Relaxed surfaces of Sc2Mo3O12 (R-3c)

Miller indices refer to the conventional cell with roughly a = 9.6 Å, c = 24.0 Å. A slab's termination, or an adsorbate's site, needn't be the most stable one. Unless it was free, the lattice is the bulk crystal's, which may come from another functional.

A (01-12) slab (12 Mo, 48 O and 8 Sc atoms), relaxed in r2SCAN:
68
Lattice="9.551 0 0 0 9.9144 0 0 0 28.6066" pbc="T T F"
O 3.994 1.855 7.477
O 0.781 6.812 7.477
Mo 3.313 1.275 8.907
O 1.546 1.617 8.924
Mo 1.463 6.232 8.907
O 3.23 6.574 8.924
O 1.159 4.465 9.037
O 3.616 9.422 9.037
Sc 0.12 2.834 9.629
O 7.941 4.041 9.632
Sc 4.656 7.791 9.629
O 6.385 8.999 9.632
O 8.369 1.198 9.745
O 5.958 6.156 9.745
O 4.084 2.098 10.296
O 0.691 7.055 10.296
Mo 7.395 0.071 10.689
Mo 6.931 5.028 10.689
O 0.521 2.98 11.591
O 4.254 7.937 11.591
O 5.889 3.981 11.654
O 8.438 8.939 11.654
O 6.352 0.988 11.773
O 7.974 5.945 11.773
Sc 4.769 2.318 12.2
Sc 0.007 7.275 12.2
O 3.642 0.587 12.772
O 3.115 3.472 12.776
O 1.133 5.544 12.772
O 1.661 8.429 12.776
Mo 1.394 3.815 12.907
Mo 3.381 8.772 12.907
O 5.552 2.423 14.16
O 8.774 7.38 14.16
O 0.777 3.248 14.446
O 3.999 8.205 14.446
Mo 6.17 1.856 15.699
Mo 8.157 6.813 15.699
O 5.909 0.127 15.835
O 7.89 2.199 15.83
O 8.418 5.084 15.835
O 6.436 7.156 15.83
Sc 9.544 3.353 16.407
Sc 4.782 8.31 16.407
O 1.577 4.683 16.834
O 3.199 9.64 16.834
O 1.113 1.689 16.952
O 5.297 2.691 17.015
O 3.662 6.646 16.952
O 9.03 7.648 17.015
Mo 2.156 0.642 17.917
Mo 2.62 5.599 17.917
O 8.86 3.573 18.311
O 5.466 8.53 18.311
O 3.593 4.472 18.862
O 1.182 9.429 18.862
O 3.166 1.629 18.975
Sc 4.895 2.837 18.978
O 1.61 6.586 18.975
Sc 9.431 7.794 18.978
O 5.935 1.206 19.57
O 8.392 6.163 19.57
O 6.321 4.054 19.682
Mo 8.088 4.396 19.7
O 8.005 9.011 19.682
Mo 6.238 9.353 19.7
O 8.77 3.816 21.129
O 5.557 8.773 21.129

A (01-12) slab (12 Mo, 48 O and 8 Sc atoms), relaxed in r2SCAN with the first 28 atoms held:
68
Lattice="9.551 0 0 0 9.9144 0 0 0 27.16" pbc="T T F"
Sc 4.775 2.39 10.859
Sc 0 7.348 10.859
O 3.666 0.631 11.213
O 1.11 5.588 11.213
O 3.066 3.489 11.271
Mo 1.34 3.845 11.307
O 1.709 8.446 11.271
Mo 3.436 8.802 11.307
O 5.397 2.442 12.836
O 0.622 3.229 12.795
O 8.929 7.399 12.836
O 4.154 8.186 12.795
Mo 6.115 1.826 14.324
Mo 8.211 6.783 14.324
O 5.885 0.083 14.417
O 7.842 2.181 14.36
O 8.441 5.04 14.417
O 6.485 7.139 14.36
Sc 0 3.28 14.772
Sc 4.775 8.238 14.772
O 1.658 4.512 15.206
O 3.118 9.469 15.206
O 1.088 1.582 15.255
O 3.688 6.54 15.255
O 5.324 2.585 15.701
O 9.003 7.542 15.701
Mo 2.096 0.535 16.252
Mo 2.679 5.492 16.252
O 0.907 4.568 7.139
O 3.869 9.525 7.139
O 1.572 1.743 7.278
O 3.203 6.7 7.278
Mo 3.222 1.186 7.682
Mo 1.554 6.144 7.682
Sc 0.079 2.915 7.991
Sc 4.696 7.873 7.991
O 8.4 1.249 8.258
O 7.889 4.099 8.273
O 5.926 6.206 8.258
O 6.437 9.056 8.273
O 4.139 2.097 8.883
O 0.637 7.055 8.883
Mo 7.449 0.167 9.286
Mo 6.878 5.124 9.286
O 0.549 3.053 9.931
O 4.227 8.01 9.931
O 5.824 4.094 10.265
O 8.503 9.051 10.265
O 6.432 1.12 10.367
O 7.895 6.077 10.367
O 9.046 3.499 16.803
O 5.28 8.456 16.803
O 3.124 1.56 17.226
O 1.651 6.517 17.226
O 3.636 4.482 17.35
O 1.139 9.439 17.35
Sc 4.758 2.812 17.695
Sc 0.018 7.769 17.695
O 6.472 3.916 18.019
O 7.854 8.873 18.019
Mo 8.21 4.137 18.228
Mo 6.116 9.094 18.228
O 5.861 1.059 18.338
O 8.465 6.016 18.338
O 5.041 1.699 19.335
O 9.286 6.656 19.335
O 8.75 3.318 19.591
O 5.577 8.275 19.591
